TiNb3Si2 (Fmm2)

This crystal was modelled from Ti2Si (I4/mcm; itself a constructed crystal) by replacing 75% of the Ti by Nb in an ordered pattern.

How was it computed?
VASP relaxed the cell in r2SCAN, with PBE PAW potentials (Si, Ti_sv, Nb_sv), a 450 eV cutoff, Gaussian smearing of 0.1 eV. That geometry also served for the hybrid HSE06 (VASP). A copy was also relaxed with the machine-learned potential PET-OMat-S.

Computing times, on virtual CPUs of a shared Intel Xeon server
Method | k-points | One run
r2SCAN (VASP) | 9×9×9 | not given
r2SCAN (GPAW) | 9×9×9 | 3.3 min on 8 CPUs
mBEEF (VASP) | 9×9×9 | not given
HSE06 (VASP) | 8×8×8 | not given
PET-OMat-S | n/a | under 1 s on 1 CPU
One run is the wall time to compute the 6-atom cell from scratch, at fixed geometry with those k-points, plus any analysis of its bands, orbitals and charges, which differs between methods. HSE06 (VASP) takes its exact exchange from every second k-point along each axis.

HSE06 tends to make a metal's bands too wide and its moments too large, so a GGA is often nearer to measurement. The density of states is a broadened average over interpolated bands, and can be 20% or more from the value at the Fermi level itself.

Where are the atoms?
The crystal is orthorhombic (Fmm2). Its primitive cell in JSON:
{"lattice_angstrom": [[-3.0756, 3.0756, 2.531], [3.0756, -3.0756, 2.531], [3.0916, 3.0916, -2.531]], "species": ["Si", "Si", "Nb", "Nb", "Nb", "Ti"], "fractional": [[0.7493, 0.7507, 0.0], [0.2493, 0.2507, 0.0], [0.1598, 0.6598, 0.8196], [0.8402, 0.3402, 0.1804], [0.3381, 0.1619, 0.5], [0.6633, 0.8367, 0.5]]}

What is known of its stability?
At 0 K, PET-OMat-S finds no imaginary vibration in a supercell of 48 atoms. Its r2SCAN energy of mixing from Ti2Si and Nb2Si in the I4/mcm structure is −14 meV/atom.

What does the calculation predict?
Method | Formation energy (eV/atom) | Volume per atom (Å³) | Bulk modulus (GPa) | Density of states within 0.4 eV of E_F (states/eV per atom)
r2SCAN | −0.669 | 16.04 | n/a | 0.65
HSE06 | n/a | n/a | n/a | 0.50
PET-OMat-S | −0.619 | 16.31 | 170 | n/a

It has no band gap in r2SCAN, and the states at the Fermi level are mainly Nb d and Ti d. It has none in HSE06 either.